Relaxed point defects in CaGeO3 (Pnma)

Each is one defect in a periodic cell, named by the atoms that it adds and removes. Nearby atoms may have rearranged, and its site needn't be the most stable one. Unless it was free, the lattice is the bulk crystal's, which may come from another functional.

Sn in place of one Ca atom (Ca15Ge16O48Sn, charge +2), loosely relaxed in r2SCAN:
80
Lattice="0 0 10.522 -5.2855 -7.4483 5.261 5.2855 -7.4483 5.261" pbc="T T T"
Ca -0.2 -1.903 2.679
O 1.152 -3.457 3.768
O -1.51 -3.486 4.134
O -0.014 -5.586 4.911
Ca -2.405 -5.586 5.234
Ge -0.022 -0.031 5.234
Ge 0.014 -7.442 5.263
Ca 2.786 -5.585 5.259
Ge 0.013 -3.73 5.263
O 0.064 -1.878 5.614
O 1.548 -7.187 6.4
O 1.544 -3.985 6.403
O -3.835 -7.031 6.451
O -1.147 -7.151 6.768
O -1.148 -4.022 6.766
O 4.257 -7.003 6.896
O -2.571 -9.307 7.507
O 2.724 -9.29 7.515
Ca -0.172 -9.328 7.917
Ge -2.611 -7.478 7.902
Ge 2.629 -7.431 7.934
Ca 0.215 -5.586 7.853
Ge -2.612 -3.696 7.901
Ge 2.629 -3.74 7.933
Ca -0.173 -1.843 7.918
O -2.857 -5.588 8.297
O 2.526 -5.586 8.321
O -4.205 -7.688 8.948
O 1.155 -10.912 9.022
O 1.11 -7.748 9.029
O 1.111 -3.423 9.031
O -1.513 -10.911 9.409
O -1.528 -7.71 9.407
O 3.749 -7.75 9.413
O -1.528 -3.462 9.403
O -0.091 -13.035 10.12
O -0.059 -5.586 10.165
Ge 0.002 -11.191 10.492
Ca -2.839 -9.312 10.485
Ca 2.448 -9.314 10.467
Ge 0 -7.459 10.523
Ge -0.001 -3.713 10.523
Ca -2.418 -5.586 10.602
Ca 2.8 -5.587 10.593
O 0.052 -9.365 10.91
O 0.051 -1.808 10.911
O -3.801 -7.173 11.607
O 1.45 -11.591 11.711
O 1.501 -7.209 11.65
O 1.499 -3.963 11.653
O -1.132 -7.201 12.019
O 4.161 -7.15 11.997
O -1.134 -3.971 12.016
O -1.032 -11.616 12.154
O -2.562 -9.33 12.774
O 2.713 -9.315 12.77
Sn 0.34 -13.029 13.059
Ge -2.64 -7.455 13.134
Ge 2.641 -7.445 13.143
Ca 0.18 -5.585 13.109
Ge 2.642 -3.728 13.143
Ca -0.201 -9.271 13.201
O -2.702 -5.586 13.457
O 2.578 -5.586 13.483
O 1.079 -10.936 14.209
O -4.131 -7.709 14.283
O 1.15 -7.715 14.288
O -1.536 -10.869 14.673
O -1.511 -7.685 14.66
O 3.77 -7.708 14.674
O -0.088 -13.035 15.147
Ca -2.838 -9.306 15.727
Ca 2.448 -9.308 15.747
Ge -0.021 -11.14 15.755
O 0.067 -9.295 16.135
O 1.483 -11.447 16.87
O -1.125 -11.471 17.255
Ca 0.2 -13.035 18.367
Ge 2.645 -11.166 18.395
Ge 0.001 -14.879 21.015

Sn in place of one Ca atom (Ca39Ge40O120Sn), relaxed in r2SCAN:
200
Lattice="5.2855 7.4483 -10.522 5.2855 -7.4483 -10.522 -10.5711 7.4483 -5.261" pbc="T T T"
O 2.713 5.579 -24.034
Ca -0.182 5.58 -23.64
O 1.134 3.986 -22.551
O 1.161 7.147 -22.52
O 3.78 3.987 -22.168
O -1.499 7.195 -22.175
O 5.226 1.862 -21.406
Ca 2.463 5.577 -21.076
Ca 8.104 1.862 -21.021
Ge 0.002 3.719 -21.044
Ge 5.285 3.724 -21.045
Ge 0.009 7.428 -21.025
Ca -2.451 9.311 -21.001
O 0.056 5.578 -20.672
O 6.784 0.271 -19.914
O 1.51 3.453 -19.919
O 6.782 3.451 -19.912
O 1.521 7.697 -19.913
O 9.394 0.206 -19.586
O -1.132 3.452 -19.537
O 4.149 3.458 -19.538
O -1.133 7.698 -19.532
O -2.582 5.583 -18.775
O 2.707 5.581 -18.767
Ca 5.464 1.862 -18.451
Ca 0.192 9.31 -18.464
Ge 2.643 0.002 -18.412
Ge 7.91 -0.014 -18.414
Ca 0.19 1.862 -18.448
Ge -2.64 3.722 -18.415
Ge 2.643 3.722 -18.411
Ca -0.192 5.583 -18.366
Ge -2.643 7.445 -18.413
Ge -2.643 11.177 -18.412
O 7.869 1.862 -18.067
O -2.698 9.311 -18.061
O -2.708 1.862 -18.046
O 2.585 1.862 -18.048
O 1.132 -0.261 -17.291
O 6.418 -0.265 -17.29
O -4.157 3.991 -17.304
O 1.133 3.986 -17.289
O 6.418 3.99 -17.288
O -4.154 7.187 -17.296
O 1.132 7.182 -17.292
O -4.153 11.435 -17.295
O 3.777 -0.262 -16.904
O -1.508 3.992 -16.909
O 3.778 3.987 -16.905
O -1.512 7.184 -16.905
O -0.059 9.311 -16.151
O -0.066 1.862 -16.142
O 5.225 1.862 -16.144
Ca 2.452 -1.86 -15.827
Ca 7.745 -1.861 -15.82
Ge 0.001 -0.001 -15.782
Ge 5.286 0.001 -15.78
Ge 0.001 3.725 -15.782
Ge 5.285 3.723 -15.779
Ca -2.828 5.589 -15.819
Ca 2.452 5.584 -15.826
Ge 0.002 7.45 -15.785
Ca -2.456 1.862 -15.733
Ca 2.832 1.862 -15.74
Ca -2.449 9.31 -15.749
O 5.354 -1.86 -15.423
O -5.223 5.594 -15.433
O 0.064 5.589 -15.425
O 5.352 5.584 -15.422
O -5.223 13.027 -15.433
O 6.8 -3.993 -14.663
O -3.751 0.214 -14.686
O 1.513 0.266 -14.662
O 6.801 0.265 -14.665
O -3.752 3.51 -14.685
O 1.512 3.457 -14.66
O 6.8 3.458 -14.663
O -3.774 7.716 -14.662
O 1.514 7.714 -14.664
O -3.774 10.904 -14.661
O -1.124 0.254 -14.276
O 4.157 0.266 -14.273
O -1.125 3.47 -14.276
O 4.156 3.457 -14.274
O -1.128 7.717 -14.277
O -1.129 10.903 -14.278
O 2.704 -1.86 -13.52
O -2.573 5.594 -13.511
O 2.703 5.584 -13.519
Ge 2.645 -3.722 -13.162
Ge -2.636 -0.004 -13.151
Ge 2.641 0.001 -13.152
Sn -5.201 1.863 -13.166
Ca 0.178 1.862 -13.187
Ca 5.48 1.862 -13.194
Ge -2.636 3.729 -13.151
Ge 2.641 3.723 -13.152
Ge 2.645 7.447 -13.16
Ge -2.639 7.45 -13.153
Ca -5.091 9.31 -13.195
Ca 0.194 9.31 -13.192
Ge -2.639 11.17 -13.154
Ca -0.183 -1.865 -13.115
Ca 5.094 -1.857 -13.119
Ca -5.468 5.592 -13.118
Ca -0.184 5.589 -13.114
Ca 5.093 5.582 -13.118
O -2.63 1.862 -12.796
O 2.58 1.862 -12.792
O -2.7 9.31 -12.792
O 1.14 -3.462 -12.027
O 1.135 -0.268 -12.029
O -4.123 4.026 -11.996
O 1.136 3.993 -12.027
O -4.153 7.187 -12.03
O 1.139 7.187 -12.027
O 3.783 -3.456 -11.665
O -6.783 3.979 -11.654
O 3.781 7.182 -11.663
O -1.501 -0.276 -11.644
O 3.773 -0.265 -11.646
O -1.5 4.001 -11.644
O 3.775 3.99 -11.647
O -6.795 7.18 -11.644
O -1.508 7.187 -11.644
O -6.792 11.441 -11.646
O 5.223 -5.586 -10.881
O -0.06 1.862 -10.877
O 5.223 1.862 -10.887
O -5.348 9.31 -10.888
O -5.326 1.862 -10.779
Ca 2.461 -1.869 -10.557
Ca -2.823 5.596 -10.553
Ca 2.461 5.593 -10.557
Ge 5.293 -3.715 -10.543
Ge 0.004 -0.002 -10.521
Ge 5.286 0.002 -10.526
Ca -2.455 1.862 -10.478
Ca 2.831 1.862 -10.486
Ge -5.276 3.744 -10.503
Ge 0.004 3.726 -10.521
Ge 5.286 3.721 -10.526
Ge -0.001 7.449 -10.523
Ge -5.285 7.452 -10.522
Ca -7.738 9.31 -10.485
Ca -2.453 9.31 -10.485
O 0.066 -1.865 -10.156
O 0.067 5.589 -10.156
O -5.23 5.594 -10.15
O 1.516 0.266 -9.399
O -3.766 3.474 -9.389
O 1.515 3.456 -9.397
O -3.774 7.718 -9.399
O 4.106 -3.93 -9.067
O -1.127 0.26 -9.01
O 4.156 0.263 -9.013
O -6.42 3.473 -9.011
O -1.128 3.463 -9.011
O 4.155 3.46 -9.014
O -6.417 7.72 -9.014
O -1.135 7.714 -9.015
O -7.868 5.59 -8.252
O 2.697 -1.857 -8.242
O -2.578 5.591 -8.245
O 2.697 5.581 -8.242
Ge 2.623 -3.711 -7.891
Ca -0.192 -1.86 -7.851
Ge -2.64 -0.002 -7.887
Ge 2.643 0.002 -7.89
Ca 0.191 1.862 -7.933
Ge -2.639 3.727 -7.886
Ge 2.644 3.72 -7.89
Ca -0.191 5.584 -7.85
Ge -7.926 7.451 -7.892
Ca -5.478 5.59 -7.843
O -2.701 1.862 -7.533
O 2.584 1.862 -7.529
O 1.132 -0.265 -6.769
O -4.152 3.991 -6.768
O 1.134 3.989 -6.768
O -9.444 7.183 -6.783
O -1.51 -0.268 -6.383
O -6.795 3.99 -6.384
O -1.508 3.994 -6.384
O -6.795 7.182 -6.385
O -0.059 1.862 -5.626
Ca 2.459 -1.863 -5.298
Ge 0.003 0 -5.263
Ge -5.283 3.722 -5.264
Ge 0.004 3.724 -5.263
Ca -8.114 5.584 -5.297
Ca -2.449 1.862 -5.225
O -5.221 5.584 -4.903
O 1.515 0.267 -4.142
O -3.772 3.457 -4.141
O -1.128 0.265 -3.759
O -1.129 3.459 -3.761
Ca 0.19 1.863 -2.675
O -2.699 1.863 -2.279
Ge 0.007 -0.008 -0.02
